Relaxed surfaces of La3Zr5N8 (R-3m)

Miller indices refer to the conventional cell with roughly a = 6.8 Å, c = 16.9 Å. A slab's termination, or an adsorbate's site, needn't be the most stable one. Unless it was free, the lattice is the bulk crystal's, which may come from another functional.

A (01-12) slab (9 La, 24 N and 15 Zr atoms), relaxed in r2SCAN with the first 16 atoms held:
48
Lattice="6.7353 0 0 0 6.9157 0 0 0 27.9816" pbc="T T F"
N 3.368 0.229 12.643
N 0 0.249 12.754
La 1.684 2.174 12.79
La 5.051 2.174 12.79
N 3.368 4.099 12.827
Zr 1.684 5.632 12.79
Zr 5.051 5.632 12.79
N 0 4.119 12.937
N 1.614 5.592 15.066
N 5.121 5.592 15.066
Zr 0 0.534 15.202
La 3.368 0.534 15.202
Zr 0 3.992 15.202
Zr 3.368 3.992 15.202
N 1.614 2.392 15.338
N 5.121 2.392 15.338
N 0 3.528 7.886
La 1.684 5.51 7.865
La 5.051 5.51 7.865
N 3.368 0.537 8.05
N 0 0.516 8.127
N 3.368 3.587 8.127
Zr 1.697 2.047 8.194
Zr 5.039 2.047 8.194
N 1.756 1.967 10.25
N 4.98 1.967 10.25
Zr 0 0.28 10.382
Zr 3.368 0.309 10.386
La 0 3.856 10.416
Zr 3.368 3.964 10.392
N 1.764 5.672 10.415
N 4.971 5.672 10.415
Zr 1.643 2.364 17.588
Zr 5.092 2.364 17.588
N 0 3.863 17.579
N 3.368 3.867 17.601
La 1.67 5.787 17.579
La 5.065 5.787 17.579
N 0 0.804 17.656
N 3.368 0.812 17.811
Zr 0 0.703 19.817
Zr 3.368 3.934 19.751
Zr 3.368 0.687 19.879
N 1.796 2.364 19.922
N 4.939 2.364 19.922
N 1.674 6.089 20.085
N 5.061 6.089 20.085
La 0 4.206 20.286
